Relaxed structures: C2/m Y2Si2O7(110) on P63/mmc InSe(0001)

3 cells of Y2Si2O7(110) on 6 of InSe(0001), with [1-1-2] along [11-20]; the film is strained by +3.5% and +2.5% in the plane and −2.6% along its normal. The learned potential PET-MAD placed the film on the substrate, for up to three pairs of terminations. DFT then relaxed up to 6 Å on each side of the interface, with the rest of the substrate held and the rest of the film rigid, and the same atoms of each slab alone.

The strained slab of C2/m Y2Si2O7(110) alone (84 O, 24 Si and 24 Y atoms), relaxed in r2SCAN+rVV10:
132
Lattice="-8.0513 0 0 2.0128 -10.4589 0 0 0 33.6" pbc="T T F"
O -1.574 -10.24 6.892
O -4.929 -6.753 6.892
O -0.232 -3.267 6.892
O -5.551 -9.521 7.118
O -0.855 -6.034 7.118
O -4.21 -2.548 7.118
Y -1.591 -8.109 7.405
Y -4.946 -4.623 7.405
Y -0.249 -1.136 7.405
Si -5.061 -8.117 7.772
Si -0.364 -4.631 7.772
Si -3.719 -1.145 7.772
O -3.525 -8.257 8.45
O -6.879 -4.771 8.45
O -2.183 -1.284 8.45
O -6.104 -7.812 9.033
O -1.407 -4.326 9.033
O -4.762 -0.839 9.033
O -0.746 -8.334 9.357
O -4.1 -4.848 9.357
O -7.455 -1.361 9.357
Si 0.733 -8.183 10.069
Si -2.622 -4.697 10.069
Si -5.976 -1.211 10.069
Y -2.88 -8.372 10.588
Y -6.234 -4.886 10.588
Y -1.538 -1.399 10.588
O 1.061 -9.598 10.821
O -2.293 -6.112 10.821
O -5.648 -2.625 10.821
O -3.947 -10.359 11.066
O 0.749 -6.873 11.066
O -2.605 -3.386 11.066
O -4.455 -7.784 12.137
O 0.241 -4.298 12.137
O -3.113 -0.812 12.137
O -1.355 -8.541 12.207
O -4.71 -5.055 12.207
O -0.013 -1.569 12.207
Y -5.527 -9.801 12.534
Y -0.83 -6.314 12.534
Y -4.185 -2.828 12.534
Si -1.009 -9.899 13.043
Si -4.364 -6.413 13.043
Si 0.333 -2.927 13.043
O 0.472 -9.812 13.74
O -2.882 -6.326 13.74
O -6.237 -2.839 13.74
O -2.184 -9.998 14.181
O -5.538 -6.512 14.181
O -0.842 -3.026 14.181
O -4.844 -10.184 14.613
O -0.147 -6.698 14.613
O -3.502 -3.212 14.613
Si -3.363 -10.097 15.314
Si -6.718 -6.611 15.314
Si -2.021 -3.124 15.314
Y 1.155 -10.195 15.82
Y -2.2 -6.709 15.82
Y -5.555 -3.222 15.82
O -6.374 -7.97 16.148
O -1.677 -4.484 16.148
O -5.032 -0.997 16.148
O -3.272 -8.725 16.219
O -6.627 -5.238 16.219
O -1.931 -1.752 16.219
O -0.427 -9.638 17.382
O -3.782 -6.152 17.382
O -7.136 -2.666 17.382
O -5.378 -10.395 17.452
O -0.681 -6.909 17.452
O -4.036 -3.423 17.452
Y -4.853 -8.168 17.779
Y -0.157 -4.682 17.779
Y -3.511 -1.196 17.779
Si -0.336 -8.267 18.287
Si -3.691 -4.78 18.287
Si -7.045 -1.294 18.287
O 1.146 -8.18 18.985
O -2.209 -4.693 18.985
O -5.564 -1.207 18.985
O -1.51 -8.366 19.426
O -4.865 -4.879 19.426
O -0.169 -1.393 19.426
O -4.171 -8.552 19.858
O 0.526 -5.065 19.858
O -2.829 -1.579 19.858
Si -2.69 -8.464 20.559
Si -6.045 -4.978 20.559
Si -1.348 -1.492 20.559
Y -6.223 -8.562 21.065
Y -1.526 -5.076 21.065
Y -4.881 -1.59 21.065
O -2.346 -9.823 21.392
O -5.7 -6.337 21.392
O -1.004 -2.851 21.392
O -2.599 -7.092 21.464
O -5.954 -3.606 21.464
O -1.257 -0.119 21.464
O 0.244 -8.006 22.543
O -3.11 -4.52 22.543
O -6.465 -1.033 22.543
O -4.763 -8.768 22.777
O -0.067 -5.281 22.777
O -3.421 -1.795 22.777
Y -0.822 -9.998 23.016
Y -4.177 -6.511 23.016
Y 0.52 -3.025 23.016
Si -4.431 -10.179 23.535
Si 0.266 -6.693 23.535
Si -3.089 -3.207 23.535
O -2.946 -10.022 24.236
O -6.301 -6.536 24.236
O -1.604 -3.049 24.236
O -0.932 -7.055 24.591
O -4.287 -3.568 24.591
O -7.642 -0.082 24.591
O -0.167 -10.107 25.152
O -3.522 -6.62 25.152
O -6.876 -3.134 25.152
Si 1.367 -10.234 25.845
Si -1.988 -6.748 25.845
Si -5.342 -3.262 25.845
Y -2.104 -10.24 26.188
Y -5.458 -6.754 26.188
Y -0.762 -3.268 26.188
O -6.201 -8.826 26.498
O -1.505 -5.339 26.498
O -4.859 -1.853 26.498
O -2.13 -8.114 26.726
O -5.484 -4.627 26.726
O -0.788 -1.141 26.726
